Relaxed crystal structures

CeNi2Al3 (P6/mmm), relaxed in r2SCAN:
{"group": "P6/mmm", "cell": {"a": 5.266, "c": 4.016}, "sites": [["Ce", "1a", 0, 0, 0], ["Ni", "2c", "1/3", "2/3", 0], ["Al", "3g", 0.5, 0, 0.5]]}

CePd2Al5 (Immm), relaxed in r2SCAN:
{"group": "Immm", "cell": {"a": 7.234, "b": 9.882, "c": 4.104}, "sites": [["Ce", "2a", 0, 0, 0], ["Pd", "4h", 0, 0.2577, 0.5], ["Al", "8n", 0.1885, 0.3502, 0], ["Al", "2b", 0, 0.5, 0.5]]}

CePd3Al5 (Cmcm), relaxed in r2SCAN:
{"group": "Cmcm", "cell": {"a": 4.103, "b": 12.815, "c": 12.581}, "sites": [["Ce", "4c", 0, 0.1628, 0.25], ["Pd", "4c", 0, 0.8757, 0.25], ["Pd", "8f", 0, 0.6096, 0.0417], ["Al", "4a", 0, 0, 0], ["Al", "8f", 0, 0.4425, 0.1491], ["Al", "8f", 0, 0.7994, 0.0625]]}

CePd2Al7 (Cmmm), relaxed in r2SCAN:
{"group": "Cmmm", "cell": {"a": 6.762, "b": 12.5, "c": 4.179}, "sites": [["Ce", "2a", 0, 0, 0], ["Pd", "4j", 0, 0.2202, 0.5], ["Al", "8q", 0.3015, 0.1045, 0.5], ["Al", "2b", 0.5, 0, 0], ["Al", "4e", 0.25, 0.25, 0]]}

Li3CeAl6 (P6/mmm), relaxed in PBE:
{"group": "P6/mmm", "cell": {"a": 7.228, "c": 4.231}, "sites": [["Ce", "1a", 0, 0, 0], ["Li", "3f", 0.5, 0, 0], ["Al", "6m", 0.2067, 0.4134, 0.5]]}

CeAuAl3 (I4mm), relaxed in r2SCAN:
{"group": "I4mm", "cell": {"a": 4.319, "c": 10.919}, "sites": [["Ce", "2a", 0, 0, 0], ["Au", "2a", 0, 0, 0.6387], ["Al", "2a", 0, 0, 0.4112], ["Al", "4b", 0, 0.5, 0.2623]]}

CeAg2Al5 (Immm), relaxed in r2SCAN:
{"group": "Immm", "cell": {"a": 7.355, "b": 10.129, "c": 4.149}, "sites": [["Ce", "2a", 0, 0, 0], ["Ag", "4h", 0, 0.2492, 0.5], ["Al", "8n", 0.1859, 0.3604, 0], ["Al", "2b", 0, 0.5, 0.5]]}

CeAgAl3 (I4mm), relaxed in r2SCAN:
{"group": "I4mm", "cell": {"a": 4.303, "c": 11.12}, "sites": [["Ce", "2a", 0, 0, 0], ["Ag", "2a", 0, 0, 0.6352], ["Al", "2a", 0, 0, 0.4086], ["Al", "4b", 0, 0.5, 0.2634]]}

CeAg3Al6 (P6/mmm), relaxed in r2SCAN:
{"group": "P6/mmm", "cell": {"a": 7.219, "c": 4.143}, "sites": [["Ce", "1a", 0, 0, 0], ["Ag", "3f", 0.5, 0, 0], ["Al", "6m", 0.208, 0.416, 0.5]]}

CeZn6Al3 (P6/mmm), relaxed in r2SCAN:
{"group": "P6/mmm", "cell": {"a": 6.888, "c": 4.118}, "sites": [["Ce", "1a", 0, 0, 0], ["Al", "3f", 0.5, 0, 0], ["Zn", "6m", 0.2088, 0.4176, 0.5]]}

CeZn3Al6 (P-6m2), relaxed in r2SCAN:
{"group": "P-6m2", "cell": {"a": 7.045, "c": 4.15}, "sites": [["Ce", "1a", 0, 0, 0], ["Al", "3j", 0.4856, 0.5144, 0], ["Zn", "3k", 0.2071, 0.7929, 0.5], ["Al", "3k", 0.793, 0.207, 0.5]]}

CeZn6Al3 (Cmmm), relaxed in r2SCAN:
{"group": "Cmmm", "cell": {"a": 6.891, "b": 12.091, "c": 4.124}, "sites": [["Ce", "2a", 0, 0, 0], ["Al", "4j", 0, 0.2102, 0.5], ["Zn", "8q", 0.3136, 0.1028, 0.5], ["Al", "2b", 0.5, 0, 0], ["Zn", "4e", 0.25, 0.25, 0]]}

CeZn6Al3 (Cmcm), relaxed in r2SCAN:
{"group": "Cmcm", "cell": {"a": 4.056, "b": 41.096, "c": 4.067}, "sites": [["Ce", "4c", 0, 0.3186, 0.25], ["Al", "4c", 0, 0.75, 0.25], ["Al", "4c", 0, 0.6131, 0.25], ["Al", "4c", 0, 0.8868, 0.25], ["Zn", "4c", 0, 0.212, 0.25], ["Zn", "4c", 0, 0.152, 0.25], ["Zn", "4c", 0, 0.4326, 0.25], ["Zn", "4c", 0, 0.0661, 0.25], ["Zn", "4c", 0, 0.5222, 0.25], ["Zn", "4c", 0, 0.9779, 0.25]]}
